Relaxed structures: amorphous SiO2/HfO2 with an oxide layer of 75% Cs and 25% P

Each slab has the added oxide between SiO2 below and HfO2 above. Learned potentials melted, quenched and relaxed it. DFT then relaxed only its middle, for up to 12 steps.

A slab (Cs6Hf24O104P2Si24), relaxed in r2SCAN:
160
Lattice="10.5 0 0 0 10.5 0 0 0 30" pbc="T T F"
O 7.549 8.555 5.019
O 9.002 6.321 5.201
O 10.416 8.448 5.156
O 5.518 10.246 5.364
O 6.22 2.295 5.551
Si 8.935 7.883 5.561
O 3.552 1.296 5.661
O 8.865 1.651 5.744
O 2.024 6.709 5.813
O 2.268 9.375 5.772
O 0.997 1.225 5.889
Si 5.123 1.172 6.041
O 8.237 4.099 6.011
O 0.493 4.634 5.959
Si 1.264 8.144 6.06
Si 6.49 9.203 6.098
Si 9.44 5.14 6.229
Si 2.34 0.419 6.295
Si 7.66 2.62 6.263
Si 10.136 1.412 6.714
Si 1.809 5.321 6.679
O 3.163 4.462 6.982
O 5.609 8.139 6.954
O 7.305 10.165 7.146
O 8.773 8.165 7.169
O 9.89 0.076 7.592
O 0.75 8.021 7.609
O 5.156 1.197 7.679
O 10.246 2.674 7.743
O 9.471 5.821 7.707
O 2.434 0.303 7.905
O 7.465 2.416 7.867
Si 8.641 9.618 7.871
O 1.423 5.681 8.232
O 5.323 3.706 8.379
Si 4.047 4.688 8.374
O 4.529 6.225 8.385
Si 0.167 6.698 8.405
Si 5.025 7.752 8.43
Si 6.013 2.256 8.576
O 3.753 8.69 8.846
Si 2.821 9.986 9.217
Si 10.185 2.662 9.395
O 8.424 9.386 9.429
O 6.205 7.833 9.569
O 1.323 2.518 9.779
O 3.314 4.34 9.788
O 10.328 7.156 9.884
O 9.902 4.223 9.971
O 9.254 1.648 10.097
O 6.124 1.777 10.107
O 1.472 9.686 10.096
O 3.738 0.408 10.18
Si 7.347 8.682 10.372
Si 2.284 3.445 10.658
O 6.522 9.787 11.188
Si 6.412 0.888 11.435
Si 9.819 7.359 11.395
O 8.238 7.782 11.387
Si 10.287 4.445 11.526
O 1.432 4.449 11.621
Si 0.965 9.95 11.632
Si 3.541 0.927 11.696
O 3.081 2.477 11.713
O 10.414 0.546 12.117
O 9.858 5.908 12.119
O 0.32 8.479 12.079
O 7.659 1.439 12.244
O 5.028 0.933 12.366
O 9.681 3.251 12.424
O 2.427 10.394 12.38
Cs 4.512 7.261 12.452
Si 9.262 1.64 12.674
Cs 6.761 3.877 13.955
O 9.235 1.501 14.246
O 6.385 6.9 14.426
Cs 1.507 3.081 14.699
Cs 10.371 9.656 15.396
O 8.733 7.012 15.527
P 7.157 6.934 15.72
O 4.805 2.773 15.86
Cs 4.189 10.204 15.93
O 7.104 5.544 16.469
O 1.589 1.063 16.594
O 0.565 4.988 16.619
O 6.758 8.126 16.618
Cs 7.591 1.451 16.863
O 3.261 4.411 17.063
Hf 9.336 5.71 17.053
P 4.281 3.283 17.171
O 3.643 2.184 18.073
O 8.67 4.052 18.054
O 5.474 3.618 18.176
Hf 1.63 5.004 18.42
O 0.135 6.745 18.395
Hf 1.673 1.178 18.468
O 2.719 6.776 18.527
O 2.888 9.915 18.519
O 5.647 9.953 18.491
O 8.112 6.626 18.579
O 0.284 10.04 18.598
O 0.814 3.095 18.675
O 5.549 6.558 18.671
Hf 6.664 8.304 18.79
Hf 6.901 4.976 18.919
Hf 1.681 8.404 19.096
O 8.553 1.523 19.534
O 8.331 8.748 19.837
Hf 9.672 3.18 19.948
O 3.141 4.639 19.873
Hf 4.307 2.891 20.12
Hf 4.13 6.491 20.091
Hf 9.479 6.648 20.143
Hf 4.334 10.159 20.053
Hf 9.505 10.384 20.114
O 3.051 1.332 20.261
O 0.393 5.065 20.346
O 8.324 4.846 20.407
O 3.101 8.337 20.481
O 5.62 8.326 20.549
O 0.35 1.412 20.58
O 5.594 1.377 20.55
O 5.619 4.802 20.555
O 0.319 8.284 20.592
O 4.458 3.126 22.2
O 9.71 3.13 22.19
O 4.459 6.623 22.2
O 9.71 6.622 22.19
O 4.463 10.123 22.198
O 9.714 10.122 22.19
O 1.738 3.118 22.392
O 6.985 3.122 22.395
O 1.738 6.618 22.394
O 6.987 6.621 22.396
O 1.74 10.119 22.389
O 6.988 10.121 22.391
Hf 0.628 1.367 22.674
Hf 5.875 1.37 22.684
Hf 0.624 4.868 22.677
Hf 5.873 4.872 22.685
Hf 0.627 8.367 22.675
Hf 5.876 8.371 22.683
Hf 3.208 3.117 23.784
Hf 8.463 3.121 23.778
Hf 3.21 6.617 23.784
Hf 8.464 6.619 23.779
Hf 3.21 10.117 23.782
Hf 8.464 10.119 23.776
O 9.758 1.373 24.144
O 9.758 8.37 24.146
O 2.063 1.366 24.205
O 4.506 1.371 24.155
O 7.318 1.37 24.205
O 2.062 4.866 24.207
O 4.503 4.872 24.158
O 7.316 4.871 24.208
O 9.756 4.873 24.151
O 2.063 8.369 24.206
O 4.505 8.37 24.155
O 7.317 8.372 24.206

A slab (Cs6Hf24O104P2Si24), relaxed in r2SCAN:
160
Lattice="10.5 0 0 0 10.5 0 0 0 30" pbc="T T F"
O 5.884 4.93 5.032
O 6.747 2.186 5.118
O 7.482 9.965 5.184
O 4.007 6.961 5.317
O 6.456 7.503 5.33
O 4.28 2.982 5.481
O 2.08 8.963 5.524
O 2.395 1.121 5.6
Si 5.82 3.424 5.688
O 1.711 3.65 5.684
O 1.597 6.34 5.654
Si 5.43 6.338 5.76
Si 7.099 0.85 5.985
Si 2.645 7.499 6.006
O 8.898 7.745 6.043
Si 7.484 8.54 5.996
Si 2.865 2.581 6.121
O 9.919 5.189 6.104
Si 1.023 4.974 6.295
Si 1.762 10.338 6.355
O 0.201 0.15 6.684
O 5.765 0.5 6.884
Si 9.241 6.435 6.933
O 8.332 1.097 7.005
O 6.34 3.605 7.229
O 5.428 6.012 7.375
O 7.07 8.876 7.544
O 7.943 5.783 7.624
O 2.886 7.628 7.611
O 3.097 2.569 7.72
Si 9.657 0.679 7.815
O 2.472 10.2 7.799
O 1.308 4.886 7.897
Si 6.574 5.019 8.012
O 10.321 6.966 8.054
Si 6.027 9.979 8.135
Si 3.154 8.936 8.533
O 10.076 2.051 8.609
O 4.735 9.194 8.663
O 9.393 9.953 8.818
Si 0.565 5.85 8.956
Si 3.203 2.495 9.327
O 6.62 0.241 9.438
O 4.424 1.492 9.622
O 6.512 4.893 9.596
O 9.884 5.158 9.811
O 1.673 6.416 9.944
O 1.827 1.96 9.964
Si 0.229 1.896 10.129
O 2.717 8.75 10.076
O 3.576 3.84 10.19
Si 5.783 1.192 10.446
Si 9.524 9.655 10.432
O 0.16 8.472 10.608
O 6.661 2.529 10.759
Si 1.592 7.809 10.767
O 10.331 0.539 10.892
Si 6.708 4.122 11.003
O 10.235 3.033 11.177
Si 9.734 4.564 11.3
O 8.289 9.299 11.301
Cs 5.838 8.002 11.575
O 8.13 4.562 11.676
O 5.36 0.493 11.835
Si 3.898 3.983 11.794
O 5.436 4.6 11.915
O 1.893 7.377 12.29
O 0.158 5.329 12.376
O 2.81 4.922 12.504
O 3.921 2.564 12.559
Si 4.317 1.013 13.032
Si 1.597 5.922 13.02
O 3.01 0.131 13.247
Cs 0.033 9.393 13.687
Cs 0.821 2.39 14.068
O 5.062 0.931 14.462
O 1.51 6.014 14.573
O 2.675 8.437 15.13
Hf 3.593 10.126 15.403
Cs 7.314 2.557 15.642
O 10.021 3.696 16.086
Cs 7.626 6.951 16.144
O 2.325 0.786 16.221
O 10.399 8.553 16.234
Cs 3.275 3.545 16.368
Hf 1.592 7.306 16.368
O 10.493 6.046 16.879
O 8.613 0.28 17.234
O 3.007 6.178 17.248
O 4.275 9.775 17.242
P 10.096 4.621 17.277
O 8.73 4.74 18.004
Hf 10.008 9.287 18.001
O 1.697 8.589 18.119
O 5.634 7.323 18.158
Hf 2.746 0.292 18.282
O 0.706 4.159 18.276
O 7.679 2.288 18.407
O 8.23 8.323 18.384
O 6.437 0.153 18.534
P 7.819 0.771 18.475
O 0.708 0.56 18.579
Hf 4.272 5.996 18.73
O 3.802 1.909 18.778
O 5.616 4.352 18.908
Hf 5.296 9.006 19.169
O 8.741 0.343 19.68
O 10.263 8.151 19.721
Hf 7.822 3.967 19.77
O 3.133 4.466 19.801
O 3.532 9.785 19.796
O 3.759 7.352 19.973
Hf 4.604 3.117 20.095
Hf 1.853 8.159 20.148
O 9.609 3.155 20.226
Hf 1.039 4.325 20.248
Hf 8.326 7.821 20.278
Hf 0.031 1.141 20.397
O 7.731 5.936 20.465
O 6.704 9.013 20.624
O 1.535 2.471 20.819
O 6.518 2.808 20.802
O 1.288 6.221 20.781
O 1.175 9.912 20.888
O 5.223 0.907 22.464
O 10.472 0.91 22.462
O 5.219 4.397 22.466
O 10.468 4.397 22.473
O 5.221 7.898 22.46
O 10.47 7.896 22.462
O 2.497 0.9 22.653
O 7.747 0.904 22.66
O 2.493 4.396 22.666
O 7.744 4.401 22.669
O 2.493 7.894 22.651
O 7.744 7.902 22.657
Hf 6.629 6.15 22.949
Hf 1.381 9.648 22.939
Hf 6.631 9.652 22.948
Hf 1.377 2.647 22.952
Hf 6.629 2.651 22.954
Hf 1.376 6.145 22.951
Hf 3.963 0.897 24.044
Hf 9.216 0.901 24.047
Hf 3.964 4.395 24.049
Hf 3.961 7.895 24.039
Hf 9.213 7.901 24.044
Hf 9.212 4.4 24.055
O 0.005 2.647 24.426
O 5.253 2.649 24.423
O 5.252 6.149 24.416
O 0.003 6.152 24.423
O 5.252 9.648 24.411
O 0.004 9.652 24.407
O 2.813 2.643 24.478
O 8.065 2.65 24.483
O 2.814 6.15 24.475
O 8.063 6.155 24.477
O 2.814 9.645 24.465
O 8.065 9.651 24.475

A slab (Cs6Hf24O104P2Si24), relaxed in r2SCAN:
160
Lattice="10.5 0 0 0 10.5 0 0 0 31" pbc="T T F"
O 0.84 8.941 5.483
O 9.098 7.178 5.725
O 3.725 9.862 5.746
O 5.346 7.885 5.802
O 6.382 10.398 5.937
O 1.665 0.791 6.05
O 8.989 4.465 5.988
O 8.192 1.866 6.143
O 2.261 3.598 6.214
O 4.191 5.452 6.178
O 6.791 5.821 6.203
Si 2.143 9.735 6.187
Si 9.937 8.491 6.262
Si 5.168 9.394 6.37
O 8.937 9.77 6.352
Si 8.383 5.905 6.472
Si 5.375 6.476 6.601
Si 7.77 0.373 6.651
Si 1.586 2.216 6.812
Si 9.028 3.075 6.839
O 0.037 2.566 7.018
Si 2.922 4.879 7.006
O 1.899 6.135 7.245
O 2.336 8.826 7.548
O 10.449 7.977 7.716
Si 1.474 7.513 8.025
O 5.347 9.317 7.998
O 8.534 5.994 8.097
O 7.542 0.557 8.246
O 2.355 1.893 8.198
O 5.153 6.781 8.198
O 8.458 3.424 8.337
O 3.437 4.273 8.437
Si 5.214 8.133 9.113
Si 8.52 4.809 9.208
Si 2.932 2.97 9.252
O 1.584 7.389 9.619
Si 7.709 0.786 9.812
O 3.898 8.515 9.931
O 4.15 2.258 9.966
O 9.896 5.089 10.036
O 9.232 1.205 10.204
O 7.334 4.77 10.309
O 6.295 7.767 10.298
O 6.517 1.709 10.361
O 1.869 3.377 10.379
O 0.279 9.543 10.552
O 7.497 9.972 10.745
Si 1.102 8.19 10.943
Si 5.05 1.567 11.062
Si 10.209 0.412 11.255
O 4.445 0.082 11.413
Si 3.828 9.091 11.435
Si 10.209 5.506 11.581
O 0.711 1.517 11.813
O 0.388 6.986 11.77
Si 1.463 3.002 11.932
Si 7.419 4.925 11.935
Si 6.205 7.613 11.928
O 2.302 8.814 11.873
O 0.459 4.277 12.287
O 8.786 5.682 12.333
Si 7.77 10.029 12.35
O 6.277 6.036 12.352
O 4.743 8.15 12.401
O 5.14 2.343 12.461
O 9.364 10.3 12.537
O 7.385 3.513 12.691
O 7.281 8.527 12.769
O 2.533 2.907 13.049
O 7.083 0.766 13.137
Si 6.479 2.311 13.406
Cs 3.957 4.936 14.164
O 6.2 2.615 14.903
Cs 3.466 1.359 15.419
Cs 9.996 1.388 15.424
O 2.559 9.48 16.895
O 2.07 3.408 17.143
Cs 7.116 9.035 17.071
Cs 1.856 6.492 17.268
Cs 7.397 3.568 17.368
O 8.495 0.803 17.761
O 10.279 4.114 17.927
O 4.504 8.259 17.957
P 3.559 9.505 18.006
O 4.348 0.35 18.079
P 0.966 3.117 18.122
O 0.567 1.634 18.153
Hf 9.482 0.708 19.365
O 2.998 9.294 19.458
O 1.255 3.448 19.647
O 8.419 9.268 19.618
O 6.135 2.734 19.841
O 3.43 6.059 19.795
O 5.919 6.123 19.815
O 8.683 6.216 19.752
O 9.029 2.725 19.895
O 3.641 2.752 19.864
O 0.685 6.331 19.885
O 0.412 9.645 19.852
O 5.698 9.647 20.011
Hf 4.838 1.077 20.069
Hf 9.922 4.567 20.146
Hf 4.623 7.807 20.13
Hf 4.652 4.448 20.336
Hf 9.811 7.915 20.313
O 8.414 0.767 21.225
O 3.267 0.786 21.303
Hf 7.3 6.161 21.349
Hf 7.243 9.603 21.329
Hf 1.871 9.739 21.288
Hf 2.144 2.635 21.373
Hf 7.509 2.618 21.353
Hf 2.069 6.194 21.374
O 3.175 7.967 21.533
O 8.455 4.466 21.592
O 3.222 4.436 21.741
O 0.816 1.044 21.758
O 5.981 1 21.805
O 0.669 4.448 21.809
O 5.953 4.457 21.848
O 5.911 7.833 21.783
O 8.444 7.893 21.761
O 0.677 7.975 21.854
O 1.86 2.691 23.484
O 7.108 2.702 23.475
O 1.862 6.197 23.482
O 7.111 6.188 23.475
O 1.858 9.693 23.483
O 7.106 9.69 23.474
O 4.582 2.696 23.67
O 9.834 2.696 23.669
O 4.585 6.194 23.668
O 9.837 6.196 23.674
O 4.58 9.696 23.671
O 9.832 9.695 23.669
Hf 0.451 0.945 23.965
Hf 5.698 0.945 23.958
Hf 0.454 4.445 23.966
Hf 5.705 4.445 23.961
Hf 0.453 7.946 23.967
Hf 5.7 7.945 23.957
Hf 3.119 2.693 25.066
Hf 8.366 2.695 25.059
Hf 3.122 6.193 25.064
Hf 8.366 6.192 25.061
Hf 3.116 9.693 25.066
Hf 8.364 9.693 25.058
O 1.825 0.944 25.437
O 7.075 0.946 25.423
O 1.83 4.446 25.436
O 7.077 4.447 25.436
O 1.828 7.946 25.439
O 7.076 7.942 25.427
O 4.268 0.945 25.49
O 9.515 0.944 25.487
O 4.272 4.444 25.488
O 9.519 4.443 25.489
O 4.27 7.943 25.487
O 9.517 7.946 25.491

A slab (Cs6Hf24O104P2Si24), relaxed in r2SCAN:
160
Lattice="10.5 0 0 0 10.5 0 0 0 31" pbc="T T F"
O 9.739 0.756 5.477
O 1.187 9.284 5.606
O 9.006 8.667 5.804
O 8.738 3.546 5.903
O 8.251 6.157 5.888
Si 10.173 9.781 6.063
O 3.973 8.956 6.206
O 6.047 0.08 6.322
O 2.245 6.961 6.263
Si 9.345 2.083 6.387
O 5.645 2.652 6.413
O 3.972 4.904 6.412
O 6.487 8.022 6.475
Si 2.411 8.58 6.478
Si 8.047 7.609 6.601
Si 8.325 4.835 6.825
O 3.032 2.526 6.931
Si 5.438 9.182 6.881
Si 4.377 3.445 7.045
Si 6.451 1.424 7.125
O 0.265 2.458 7.053
O 8.058 1.578 7.247
Si 2.793 5.747 7.192
Si 1.647 2.975 7.686
O 1.712 4.614 7.663
O 6.914 4.845 7.672
O 10.213 9.863 7.684
O 9.506 5.06 7.938
O 2.159 9.079 8.014
O 8.411 7.379 8.21
O 3.34 6.514 8.504
O 5.422 9.258 8.524
O 4.755 3.789 8.605
O 0.404 7.352 8.607
Si 0.667 8.96 8.628
O 5.941 1.275 8.658
Si 9.608 6.411 8.836
O 1.731 2.239 9.115
Si 6.05 4.673 9.053
Si 5.191 0.057 9.492
O 5.581 6.041 9.73
O 3.597 0.526 9.881
O 0.968 10.031 9.884
Si 1.923 0.874 10.04
O 6.866 3.711 10.028
Si 3.965 6.396 10.027
O 9.674 5.954 10.362
O 9.234 2.634 10.622
O 3.971 7.95 10.63
O 6.098 10.223 10.818
O 3.337 5.403 11.059
Si 7.859 3.325 11.192
O 1.24 1.591 11.42
Si 10.381 2.438 11.793
Cs 4.162 2.896 11.789
Si 9.693 5.324 11.854
O 8.232 4.657 12.047
O 8.139 8.501 11.977
O 0.243 4.051 12.126
Si 3.916 8.514 12.126
Si 6.787 9.459 12.121
O 7.088 2.364 12.216
O 2.938 9.88 12.293
O 5.452 8.649 12.705
O 0.333 8.916 12.785
O 9.886 6.547 12.873
O 9.533 1.703 12.99
O 2.852 7.702 13.117
Si 9.364 8.131 13.1
O 7.294 0.058 13.178
Si 1.867 9.05 13.278
Si 7.888 1.567 13.431
Cs 2.303 5.137 14.245
O 8.888 8.346 14.574
O 1.892 9.581 14.815
O 7.623 2.042 14.884
Cs 6.226 7.824 15.818
O 4.22 9.982 15.839
Cs 9.813 0.423 16.006
O 3.045 7.724 16.071
P 2.942 9.221 16.06
O 0.898 2.724 16.27
Cs 5.234 2.105 16.486
Cs 0.122 7.198 16.61
O 2.122 9.773 17.262
P 0.724 3.689 17.379
O 1.848 4.77 17.351
O 9.796 4.303 17.481
O 0.958 3.153 18.876
O 7.387 6.017 19.029
O 0.387 0.623 19.147
O 4.037 0.739 19.093
O 7.487 0.738 19.106
O 4.071 6.004 19.106
O 7.466 8.773 19.126
O 4.09 3.511 19.176
O 7.353 3.519 19.169
O 0.312 8.627 19.188
O 4.075 8.775 19.174
Hf 2.25 10.01 19.326
Hf 2.374 4.847 19.438
Hf 9.05 4.853 19.39
O 0.451 5.749 19.366
Hf 5.72 4.825 19.614
Hf 9.199 10.027 19.622
Hf 5.726 10.07 19.557
Hf 0.52 2.067 20.641
Hf 3.968 2.128 20.647
Hf 7.481 2.141 20.646
Hf 7.449 7.416 20.649
Hf 0.468 7.31 20.689
Hf 3.985 7.425 20.651
O 2.238 0.992 20.833
O 9.317 3.527 20.935
O 2.298 6.289 20.902
O 9.119 6.286 20.889
O 5.739 1.025 20.952
O 9.219 1.009 20.998
O 5.743 6.278 21.003
O 2.223 8.794 21.041
O 2.21 3.536 21.084
O 5.759 8.819 21.14
O 5.738 3.542 21.176
O 9.165 8.789 21.177
O 0.462 2.397 22.792
O 3.987 2.398 22.794
O 7.475 2.395 22.798
O 0.477 7.648 22.79
O 3.996 7.649 22.787
O 7.486 7.646 22.793
O 0.479 4.923 22.99
O 3.984 4.924 22.991
O 7.48 4.926 22.996
O 0.477 10.175 22.983
O 3.982 10.177 22.981
O 7.48 10.177 22.99
Hf 2.229 3.817 23.275
Hf 5.732 3.811 23.283
Hf 9.226 3.81 23.281
Hf 2.231 9.066 23.267
Hf 5.733 9.062 23.271
Hf 9.228 9.061 23.274
Hf 0.474 1.148 24.375
Hf 3.979 1.147 24.376
Hf 7.476 1.148 24.383
Hf 0.483 6.4 24.376
Hf 3.987 6.402 24.375
Hf 7.485 6.402 24.382
O 2.221 2.447 24.742
O 2.237 7.7 24.739
O 2.227 0.007 24.793
O 5.724 0.002 24.799
O 9.229 0.002 24.801
O 5.726 2.445 24.76
O 9.22 2.445 24.759
O 2.233 5.26 24.799
O 5.732 5.256 24.807
O 9.236 5.255 24.805
O 5.737 7.698 24.751
O 9.233 7.697 24.753

A slab (Cs6Hf24O104P2Si24), relaxed in r2SCAN:
160
Lattice="10.5 0 0 0 10.5 0 0 0 30" pbc="T T F"
O 8.508 2.124 5.103
O 8 7.351 5.114
O 0.157 7.94 5.07
O 2.84 7.321 5.153
O 0.565 1.267 5.257
O 5.884 2.443 5.342
O 5.411 6.386 5.318
O 2.162 9.77 5.267
O 3.276 1.653 5.474
O 7.429 4.682 5.471
O 9.048 9.944 5.469
Si 9.534 1 5.736
Si 1.643 8.293 5.65
Si 9.2 8.319 5.72
Si 7.337 3.072 5.776
Si 6.974 6.236 5.789
Si 1.981 0.748 5.883
Si 3.934 6.487 6.012
O 3.195 5.057 6.237
Si 4.66 1.943 6.292
O 4.979 0.571 7.108
O 1.437 8.235 7.247
O 9.583 1.3 7.339
O 9.196 7.953 7.323
O 7.467 2.858 7.384
O 4.41 3.12 7.381
O 7.012 6.582 7.391
O 1.915 0.639 7.528
Si 3.121 4.091 7.525
O 4.149 7.168 7.454
O 1.792 3.168 7.657
O 7.395 0.229 7.954
Si 8.22 1.629 8.142
Si 5.835 0.018 8.361
Si 8.152 7.243 8.351
Si 1.863 1.843 8.62
O 5.355 9.026 8.73
Si 1.412 8.287 8.828
O 3.132 4.942 8.881
Si 4.307 7.815 8.912
O 8.682 6.015 9.278
O 0.917 6.848 9.401
O 7.696 8.371 9.422
O 2.925 8.523 9.373
O 0.455 9.39 9.538
O 3.204 1.895 9.562
O 8.488 2.128 9.628
O 5.76 0.974 9.661
O 0.679 1.8 9.706
O 4.625 6.633 10.038
Si 3.633 5.339 10.352
Si 8.619 5.761 10.89
O 4.179 3.945 11.034
Si 0.977 6.574 11.005
Si 7.682 8.589 11.047
Si 3.569 2.407 11.073
Si 8.386 2.69 11.135
Si 0.16 9.366 11.148
Si 6.055 0.775 11.243
O 8.022 4.278 11.195
Si 0.719 1.752 11.336
O 2.386 5.824 11.296
O 10.163 5.742 11.436
O 9.08 9.315 11.444
O 6.499 9.69 11.409
O 7.771 7.012 11.558
O 0.913 8.039 11.742
O 0.762 0.201 11.82
O 4.612 1.369 11.814
O 7.207 1.785 11.802
O 9.845 2.455 11.834
O 2.116 2.436 11.85
Cs 3.944 9 13.77
O 6.71 8.555 14.179
Cs 9.488 7.512 14.476
Cs 3.186 3.939 15.178
P 6.921 9.298 15.513
O 8.308 9.932 15.575
Cs 7.788 2.438 15.678
O 0.859 5.349 15.691
O 5.804 10.38 15.679
O 8.827 5.248 15.919
O 3.124 9.91 16.126
Cs 0.486 0.355 16.58
P 10.16 5.107 16.621
O 6.734 8.246 16.687
Hf 4.352 0.424 17.211
O 3.205 2.14 17.248
O 10.214 3.624 17.199
Cs 3.014 7.212 17.424
O 5.936 1.884 17.663
O 10.286 6.208 17.779
O 5.358 9.691 18.59
Hf 6.64 8.131 18.733
O 1.026 8.893 18.776
O 8.484 9.129 18.828
O 1.507 4.034 18.981
O 4.654 4.063 18.955
O 3.201 0.338 19.059
Hf 10.193 2.882 19.141
O 8.234 3.698 19.115
O 9.33 1.128 19.224
Hf 3.016 2.564 19.193
Hf 9.93 7.737 19.177
Hf 6.292 2.764 19.33
O 5.381 6.758 19.28
O 8.04 6.708 19.404
O 1.245 1.629 19.896
O 4.6 1.923 20.303
O 2.911 6.447 20.251
Hf 1.558 10.14 20.256
O 6.842 1.156 20.438
Hf 8.37 10.383 20.429
Hf 4.903 10.452 20.445
Hf 8.414 5.147 20.514
Hf 4.628 5.382 20.455
Hf 1.463 5.239 20.576
O 10.268 6.409 20.612
O 6.627 9.11 20.84
O 10.1 3.876 20.936
O 10.145 9.273 20.939
O 3.067 3.947 21.05
O 6.547 4.341 20.955
O 3.219 9.34 21.05
O 1.388 5.173 22.636
O 4.885 5.179 22.633
O 8.386 5.173 22.631
O 1.389 10.421 22.635
O 4.886 10.428 22.631
O 8.383 10.424 22.632
O 1.385 2.644 22.827
O 8.386 2.647 22.827
O 4.885 2.651 22.825
O 1.385 7.894 22.829
O 4.886 7.901 22.832
O 8.386 7.896 22.822
Hf 3.135 3.764 23.117
Hf 6.636 3.765 23.114
Hf 10.137 3.761 23.117
Hf 3.134 9.013 23.119
Hf 6.636 9.015 23.115
Hf 10.136 9.01 23.114
Hf 1.385 1.174 24.219
Hf 4.885 1.178 24.215
Hf 8.384 1.176 24.217
Hf 1.385 6.424 24.22
Hf 4.885 6.428 24.22
Hf 8.385 6.427 24.214
O 3.135 2.324 24.643
O 6.634 2.325 24.64
O 10.135 2.322 24.646
O 3.136 5.132 24.591
O 6.636 5.133 24.588
O 10.135 5.131 24.588
O 3.133 7.574 24.647
O 6.638 7.575 24.642
O 10.133 7.573 24.643
O 3.137 10.382 24.592
O 6.636 10.383 24.59
O 10.134 10.38 24.585

A slab (Cs6Hf24O104P2Si24), relaxed in r2SCAN:
160
Lattice="10.5 0 0 0 10.5 0 0 0 31" pbc="T T F"
O 2.934 7.616 5.379
O 2.021 5.082 5.532
O 2.283 10.496 5.747
O 10.009 3.853 5.898
O 4.697 5.555 5.937
Si 3.159 6.142 6.063
O 1.854 2.555 6.152
O 7.084 4.106 6.153
Si 1.091 3.98 6.331
Si 2.674 8.983 6.261
O 6.705 0.15 6.511
Si 2.622 1.268 6.731
O 4.266 1.364 6.718
Si 8.585 3.684 6.744
O 9.384 10.019 6.707
Si 6.032 5.204 6.827
O 4.204 9.258 6.838
Si 5.177 0.056 7.118
O 8.49 2.088 7.088
O 6.965 6.523 7.08
O 1.292 8.655 7.092
Si 8.154 0.487 7.239
O 9.471 7.399 7.311
Si 10.236 8.835 7.503
O 2.877 6.383 7.65
O 1.141 4.42 7.897
O 8.774 4.814 7.924
Si 8.352 6.4 7.943
O 2.164 1.002 8.29
O 5.543 4.683 8.301
Si 2.068 5.465 8.713
O 5.476 10.496 8.681
O 8.065 0.122 8.817
O 10.206 9.215 9.084
O 3.191 4.67 9.541
O 8.047 6.705 9.483
Si 4.784 4.818 9.723
O 1.132 6.34 9.672
Si 2.334 1.094 9.913
Si 9.085 10.04 9.99
Si 5.16 0.273 10.194
O 3.901 1.27 10.288
O 1.653 2.48 10.416
O 5.099 6.203 10.512
O 1.893 10.195 10.609
Cs 8.502 3.491 10.735
O 5.226 3.615 10.715
O 6.415 0.946 10.947
O 8.346 8.877 10.902
O 4.836 9.355 10.896
O 9.624 0.693 10.965
Si 8.338 7.264 10.976
Si 0.811 6.384 11.27
O 9.717 6.582 11.477
O 1.172 4.86 11.806
O 1.535 7.731 11.832
Si 1.571 3.235 11.883
O 7.205 6.653 11.963
Si 1.689 9.375 12.027
Si 5.604 6.379 12.066
Si 4.742 3.508 12.291
O 0.335 2.402 12.538
O 3.133 3.25 12.464
Si 4.648 9.2 12.499
Si 6.575 1.035 12.575
O 0.419 10.038 12.736
Si 9.937 0.935 12.781
O 5.176 5.004 12.849
O 4.929 7.637 12.813
O 8.137 1.139 12.869
O 3.102 9.54 12.869
O 5.689 2.381 12.984
O 5.725 10.242 13.184
O 9.893 1.003 14.433
O 1.564 1.925 15.357
Cs 3.382 6.391 15.355
P 0.293 1.23 15.748
Cs 7.929 9.375 15.82
O 0.899 7.741 15.973
Cs 3.72 0.113 16.087
O 5.935 7.287 16.148
O 0.652 10.199 16.099
O 9.921 1.852 16.777
P 0.732 8.822 17.004
Cs 6.189 3.432 17.078
Cs 0.514 4.646 17.212
O 9.93 8.708 17.782
O 4.249 5.578 17.932
O 1.949 9.042 17.887
Hf 5.794 7.105 18.031
O 7.464 0.876 18.176
O 4.641 8.954 18.298
O 4.584 1.266 18.703
O 7.264 5.938 18.752
O 7.176 8.642 18.777
Hf 6.035 10.373 19.133
O 7.385 3.358 19.498
O 2.215 3.554 19.527
O 2.065 6.902 19.595
Hf 8.464 1.746 19.695
O 9.907 3.53 19.672
Hf 9.015 8.642 19.75
Hf 3.135 8.737 19.7
O 9.761 0.086 19.784
Hf 3.516 5.325 19.759
O 9.689 6.744 19.883
O 4.755 6.98 20.04
O 2.335 0.074 20.125
Hf 3.414 1.979 20.103
Hf 8.414 4.971 20.06
O 4.633 3.835 20.581
O 7.002 0.784 20.759
O 5.111 9.527 20.854
Hf 0.747 3.621 21.214
O 0.172 8.735 21.168
Hf 0.844 6.871 21.28
Hf 0.517 0.205 21.402
O 7.751 8.713 21.394
O 2.204 5.199 21.518
Hf 5.963 7.675 21.493
O 1.835 1.927 21.623
O 9.675 1.864 21.719
O 2.827 8.272 21.684
O 4.404 1.616 21.809
O 7.396 4.808 21.758
O 10.029 5.186 21.806
Hf 5.648 3.882 22.396
Hf 5.773 0.272 22.494
O 4.854 5.858 22.548
O 6.667 2.205 23.003
O 7.245 7.012 22.996
O 5.234 8.515 23.16
O 1.707 10.324 23.159
O 1.343 3.68 23.284
O 1.561 6.939 23.299
O 9.718 10.299 23.282
Hf 2.919 1.687 23.421
Hf 8.557 5.367 23.538
O 9.604 7.158 23.536
Hf 8.524 1.545 23.573
O 3.967 3.506 23.573
Hf 2.861 5.3 23.598
Hf 3.15 8.724 23.607
O 4.146 0.148 23.845
O 9.213 3.463 23.777
Hf 8.22 8.667 23.944
O 7.217 10.461 23.941
O 6.648 4.88 24.318
Hf 5.775 6.744 24.397
O 3.78 6.891 24.659
Hf 0.526 10.397 24.871
Hf 0.35 3.512 24.978
Hf 0.464 7.05 24.997
O 1.738 1.729 25.084
O 1.819 8.775 25.237
O 9.734 1.547 25.265
O 1.73 5.155 25.307
O 9.754 5.338 25.318
O 7.05 7.871 25.349
O 9.792 8.808 25.422
